Relaxed surfaces of Sn2Hf5B8 (P-6m2)

Miller indices refer to the conventional cell with roughly a = 3.2 Å, c = 43.2 Å. A slab's termination, or an adsorbate's site, needn't be the most stable one. Unless it was free, the lattice is the bulk crystal's, which may come from another functional.

A (10-11) slab (64 B, 40 Hf and 16 Sn atoms), relaxed in r2SCAN with the first 53 atoms held:
120
Lattice="3.1617 0 0 1.5808 43.5615 0 0 0 27.7962" pbc="T T F"
B 3.162 3.65 11.661
Sn 1.581 18.26 11.667
Hf 3.162 33.735 11.727
B 3.162 7.119 11.88
Sn 1.581 21.293 11.858
Hf 3.162 37.197 11.945
Sn 1.581 24.326 12.049
B 3.162 10.586 12.098
Hf 3.162 40.612 12.16
B 3.162 14.055 12.317
B 1.581 28.485 12.311
Hf 1.581 1.917 12.467
B 1.581 31.946 12.529
Hf 1.581 5.332 12.682
B 1.581 35.411 12.747
Hf 1.581 8.794 12.9
B 1.581 38.875 12.965
Hf 1.581 12.258 13.118
B 3.162 28.416 13.221
Sn 1.581 42.988 13.224
Hf 1.581 15.67 13.333
B 3.162 31.885 13.44
B 3.162 3.539 13.483
B 3.162 7.003 13.702
B 3.162 35.353 13.658
B 3.162 10.469 13.92
B 3.162 38.821 13.876
Hf 1.581 26.687 14.027
B 3.162 13.929 14.138
Hf 1.581 30.099 14.242
B 1.581 3.478 14.394
Sn 3.162 18.088 14.4
Hf 1.581 33.563 14.46
B 1.581 6.947 14.612
Sn 3.162 21.121 14.591
Hf 1.581 37.025 14.678
B 1.581 10.414 14.831
Sn 3.162 24.154 14.782
Hf 1.581 40.44 14.893
B 1.581 13.883 15.049
B 3.162 28.313 15.044
Hf 3.162 1.745 15.199
B 3.162 31.774 15.262
Hf 3.162 5.159 15.414
B 3.162 35.239 15.48
Hf 3.162 8.622 15.632
B 3.162 38.703 15.698
Hf 3.162 12.086 15.851
B 1.581 28.244 15.954
Sn 3.162 42.816 15.957
Hf 3.162 15.498 16.066
B 1.581 3.367 16.216
B 1.581 31.713 16.172
B 1.581 39.114 7.832
B 3.162 3.915 8.365
B 3.162 39.106 8.354
B 1.581 3.873 8.885
B 3.161 14.253 9.033
Hf 1.581 33.84 9.095
Hf 1.581 37.325 9.263
Hf 1.581 40.739 9.422
B 1.58 14.227 9.542
Hf 3.162 2.113 9.741
B 3.162 32.249 9.848
B 3.162 28.569 9.936
Hf 3.162 5.523 10.01
B 3.162 35.541 10.023
Sn 3.161 43.175 10.102
B 3.162 39.032 10.222
Hf 3.162 8.96 10.286
Hf 3.162 12.422 10.443
B 1.581 28.54 10.436
Hf 3.162 15.866 10.64
B 1.581 32.076 10.657
B 1.581 3.723 10.751
B 1.581 35.484 10.919
B 1.581 7.202 10.986
B 1.581 38.976 11.131
B 1.581 10.625 11.198
B 1.581 14.113 11.411
Hf 3.162 26.79 11.359
Hf 3.161 30.318 11.474
B 1.581 6.815 16.447
B 1.581 35.171 16.392
B 1.581 38.663 16.605
B 1.581 10.313 16.67
Hf 3.162 26.508 16.771
B 1.581 13.775 16.87
Hf 3.162 29.896 16.923
B 3.162 3.286 17.118
Hf 3.162 33.345 17.23
B 3.162 6.754 17.346
Sn 1.581 17.901 17.318
Hf 3.162 36.888 17.337
B 3.162 10.262 17.569
Hf 3.161 40.314 17.568
Sn 1.583 20.953 17.73
B 3.162 13.727 17.763
Sn 1.581 24.013 17.763
B 1.581 28.16 17.773
Hf 1.581 1.529 17.87
B 1.581 31.569 18.034
Hf 1.581 4.953 18.076
B 1.581 35.1 18.275
Hf 1.581 8.447 18.377
Hf 1.581 11.962 18.524
B 3.162 28.101 18.661
Hf 1.581 15.307 18.777
B 3.161 31.398 18.827
B 3.162 35.075 18.785
Sn 1.581 42.633 18.846
B 3.161 6.576 19.225
B 3.162 10.201 19.453
Hf 1.581 26.455 19.531
Hf 1.581 29.788 19.594
B 1.58 6.573 19.745
B 1.581 10.136 19.969
Sn 3.161 17.571 20.159
Sn 3.163 20.759 20.527
Sn 3.162 24.025 20.624
